Relaxed structures: Fm-3m Pt(111) on P63/mmc Cd(0001)

13 cells of Pt(111) on 12 of Cd(0001), with [3-41] along [1-100]; the film is strained by +2.9% and +2.9% in the plane and −3.5% along its normal. The learned potential PET-MAD placed the film on the substrate, for up to three pairs of terminations. DFT then relaxed up to 6 Å on each side of the interface, with the rest of the substrate held and the rest of the film rigid, and the same atoms of each slab alone.

The interface (Cd60Pt78), relaxed in r2SCAN+rVV10:
138
Lattice="0 10.3261 0 -8.9427 -5.1631 0 0 0 38.4" pbc="T T F"
Cd -7.457 -4.303 7.128
Cd -5.966 -1.722 7.128
Cd -2.986 -1.722 7.128
Cd -7.457 0.86 7.128
Cd -4.476 0.86 7.128
Cd -1.495 0.86 7.128
Cd -5.966 3.441 7.128
Cd -2.986 3.441 7.128
Cd -0.005 3.441 7.128
Cd -4.476 6.023 7.128
Cd -1.495 6.023 7.128
Cd -0.005 8.604 7.128
Cd -5.965 -3.441 9.941
Cd -7.455 -0.859 9.941
Cd -4.474 -0.859 9.941
Cd -1.493 -0.859 9.941
Cd -5.965 1.722 9.941
Cd -2.984 1.722 9.941
Cd -0.003 1.722 9.941
Cd -7.455 4.304 9.941
Cd -4.474 4.304 9.941
Cd -1.493 4.304 9.941
Cd -2.984 6.885 9.941
Cd -0.003 6.885 9.941
Cd -7.452 -4.303 12.663
Cd -5.962 -1.721 12.663
Cd -2.981 -1.721 12.663
Cd -7.452 0.861 12.663
Cd -4.471 0.861 12.663
Cd -1.49 0.861 12.663
Cd -5.962 3.442 12.663
Cd -2.981 3.442 12.663
Cd 0 3.442 12.663
Cd -4.471 6.024 12.663
Cd -1.49 6.024 12.663
Cd 0 8.605 12.663
Cd -4.427 -0.854 15.323
Cd -7.444 -0.839 15.293
Cd -0.04 1.761 15.292
Cd -7.487 4.287 15.312
Cd -4.491 4.279 15.343
Cd -5.965 6.866 15.258
Cd -1.498 -0.847 15.409
Cd -5.949 1.711 15.388
Cd -2.986 1.735 15.408
Cd -1.514 4.32 15.394
Cd -2.982 6.867 15.358
Cd -0.009 6.89 15.378
Cd -7.57 -4.209 17.79
Cd -5.845 -1.78 17.788
Cd -8.78 -1.54 17.943
Cd -4.641 5.862 17.928
Cd -7.301 0.908 17.996
Cd -1.461 1.094 18.048
Cd -6.146 3.429 17.978
Cd -3.084 3.486 18.038
Cd -1.423 5.974 18.03
Cd -3.005 8.379 18.032
Cd -0.156 8.707 18.046
Cd -4.323 0.757 18.051
Pt -8.517 0.274 20.309
Pt -5.747 1.145 20.324
Pt -2.945 1.909 20.297
Pt -7.692 3.1 20.321
Pt -4.931 3.986 20.305
Pt -2.257 4.728 20.346
Pt -1.552 7.524 20.308
Pt -6.449 -1.639 20.364
Pt -3.675 -0.786 20.356
Pt -0.806 -0.113 20.361
Pt -0.199 2.612 20.362
Pt -6.993 5.896 20.368
Pt -4.305 6.823 20.368
Pt -4.547 2.33 22.537
Pt -8.641 -4.062 22.596
Pt -5.913 -3.212 22.599
Pt -8.029 -1.271 22.583
Pt -5.255 -0.437 22.576
Pt -2.46 0.352 22.561
Pt -7.315 1.498 22.559
Pt -1.816 3.107 22.558
Pt -6.571 4.289 22.571
Pt -3.856 5.143 22.57
Pt -1.119 5.907 22.566
Pt -3.141 7.935 22.581
Pt -0.379 8.658 22.574
Pt -4.762 -2.026 24.748
Pt -6.849 -0.065 24.746
Pt -4.081 0.746 24.735
Pt -1.331 1.533 24.742
Pt -8.899 1.917 24.749
Pt -6.146 2.705 24.74
Pt -3.407 3.52 24.734
Pt -0.668 4.309 24.747
Pt -5.457 5.505 24.747
Pt -2.708 6.31 24.748
Pt -2.001 9.089 24.75
Pt -7.525 -2.837 24.754
Pt -8.194 4.694 24.754
Pt -6.373 -1.643 26.903
Pt -3.621 -0.849 26.903
Pt -0.87 -0.055 26.903
Pt -8.437 0.342 26.903
Pt -5.685 1.137 26.903
Pt -2.933 1.931 26.903
Pt -0.182 2.725 26.903
Pt -7.749 3.123 26.903
Pt -4.997 3.917 26.903
Pt -2.245 4.711 26.903
Pt -7.061 5.903 26.903
Pt -4.309 6.697 26.903
Pt -1.558 7.491 26.903
Pt -8.669 -4.027 29.071
Pt -5.918 -3.233 29.071
Pt -7.981 -1.247 29.071
Pt -5.23 -0.453 29.071
Pt -2.478 0.341 29.071
Pt -7.293 1.533 29.071
Pt -4.542 2.327 29.071
Pt -1.79 3.121 29.071
Pt -6.606 4.313 29.071
Pt -3.854 5.107 29.071
Pt -1.102 5.902 29.071
Pt -3.166 7.887 29.071
Pt -0.414 8.682 29.071
Pt -7.528 -2.838 31.276
Pt -4.777 -2.043 31.276
Pt -6.84 -0.057 31.276
Pt -4.089 0.737 31.276
Pt -1.337 1.531 31.276
Pt -8.904 1.928 31.276
Pt -6.152 2.723 31.276
Pt -3.401 3.517 31.276
Pt -0.649 4.311 31.276
Pt -8.216 4.708 31.276
Pt -5.465 5.503 31.276
Pt -2.713 6.297 31.276
Pt -2.025 9.077 31.276

The strained slab of Fm-3m Pt(111) alone (Pt78), relaxed in r2SCAN+rVV10:
78
Lattice="0 10.3261 0 -8.9427 -5.1631 0 0 0 24" pbc="T T F"
Pt -6.4 -1.658 6.564
Pt -3.649 -0.864 6.564
Pt -0.897 -0.069 6.564
Pt -8.464 0.328 6.564
Pt -5.713 1.122 6.564
Pt -2.961 1.916 6.564
Pt -0.209 2.711 6.564
Pt -7.776 3.108 6.564
Pt -5.025 3.902 6.564
Pt -2.273 4.697 6.564
Pt -7.088 5.888 6.564
Pt -4.337 6.682 6.564
Pt -1.585 7.477 6.564
Pt -8.687 -4.03 8.773
Pt -5.935 -3.235 8.773
Pt -7.999 -1.25 8.773
Pt -5.247 -0.455 8.773
Pt -2.496 0.339 8.773
Pt -7.311 1.53 8.773
Pt -4.559 2.325 8.773
Pt -1.808 3.119 8.773
Pt -6.623 4.311 8.773
Pt -3.871 5.105 8.773
Pt -1.12 5.899 8.773
Pt -3.183 7.885 8.773
Pt -0.432 8.679 8.773
Pt -7.53 -2.837 10.929
Pt -4.778 -2.042 10.929
Pt -6.842 -0.056 10.929
Pt -4.09 0.738 10.929
Pt -1.339 1.532 10.929
Pt -8.905 1.929 10.929
Pt -6.154 2.724 10.929
Pt -3.402 3.518 10.929
Pt -0.651 4.312 10.929
Pt -8.217 4.71 10.929
Pt -5.466 5.504 10.929
Pt -2.714 6.298 10.929
Pt -2.026 9.078 10.929
Pt -6.379 -1.643 13.086
Pt -3.627 -0.849 13.086
Pt -0.875 -0.054 13.086
Pt -8.442 0.343 13.086
Pt -5.691 1.137 13.086
Pt -2.939 1.932 13.086
Pt -0.188 2.726 13.086
Pt -7.755 3.123 13.086
Pt -5.003 3.917 13.086
Pt -2.251 4.712 13.086
Pt -7.067 5.903 13.086
Pt -4.315 6.698 13.086
Pt -1.563 7.492 13.086
Pt -8.675 -4.027 15.254
Pt -5.924 -3.232 15.254
Pt -7.987 -1.247 15.254
Pt -5.236 -0.452 15.254
Pt -2.484 0.342 15.254
Pt -7.299 1.533 15.254
Pt -4.548 2.328 15.254
Pt -1.796 3.122 15.254
Pt -6.612 4.313 15.254
Pt -3.86 5.108 15.254
Pt -1.108 5.902 15.254
Pt -3.172 7.888 15.254
Pt -0.42 8.682 15.254
Pt -7.534 -2.837 17.46
Pt -4.782 -2.043 17.46
Pt -6.846 -0.057 17.46
Pt -4.095 0.737 17.46
Pt -1.343 1.532 17.46
Pt -8.91 1.929 17.46
Pt -6.158 2.723 17.46
Pt -3.407 3.518 17.46
Pt -0.655 4.312 17.46
Pt -8.222 4.709 17.46
Pt -5.47 5.503 17.46
Pt -2.719 6.298 17.46
Pt -2.031 9.078 17.46
